Relaxed surfaces of CsSc8N3Al2Te2 (P4/mmm)

Miller indices refer to the conventional cell with roughly a = 4.4 Å, c = 17.8 Å. A slab's termination, or an adsorbate's site, needn't be the most stable one. Unless it was free, the lattice is the bulk crystal's, which may come from another functional.

A (001) slab (4 Al, 2 Cs, 6 N, 16 Sc and 4 Te atoms), relaxed in r2SCAN:
32
Lattice="6.1905 0 0 0 6.1905 0 0 0 34.2547" pbc="T T F"
Cs 3.095 0 8.607
Te 0 0 10.571
Te 3.095 3.095 10.571
Sc 1.544 1.551 12.594
Sc 4.646 1.551 12.594
Sc 1.544 4.64 12.594
Sc 4.646 4.64 12.594
N 3.095 0 12.801
N 0 3.095 12.822
Al 0 0 14.905
Sc 3.095 0 14.897
Sc 0 3.095 14.909
Al 3.095 3.095 14.905
N 3.095 0 17.122
Sc 1.548 1.548 17.127
Sc 4.643 1.548 17.127
N 0 3.095 17.133
Sc 1.548 4.643 17.127
Sc 4.643 4.643 17.127
Sc 3.095 0 19.346
Al 0 0 19.35
Sc 0 3.095 19.358
Al 3.095 3.095 19.35
N 3.095 0 21.433
N 0 3.095 21.454
Sc 1.551 1.544 21.661
Sc 4.64 1.544 21.661
Sc 1.551 4.646 21.661
Sc 4.64 4.646 21.661
Te 0 0 23.683
Te 3.095 3.095 23.683
Cs 0 3.095 25.648

A (001) slab with Cs beyond the crystal's formula (2 Al, 2 Cs, 3 N, 8 Sc and 2 Te atoms), relaxed in r2SCAN:
17
Lattice="4.3774 0 0 0 4.3774 0 0 0 34.2547" pbc="T T F"
Cs 2.189 2.189 8.484
Te 0 0 10.544
Sc 2.189 0 12.622
Sc 0 2.189 12.622
N 2.189 2.189 12.804
Al 0 0 14.905
Sc 2.189 2.189 14.91
Sc 2.189 0 17.127
Sc 0 2.189 17.127
N 2.189 2.189 17.127
Sc 2.189 2.189 19.345
Al 0 0 19.35
N 2.189 2.189 21.451
Sc 2.189 0 21.633
Sc 0 2.189 21.633
Te 0 0 23.711
Cs 2.189 2.189 25.77
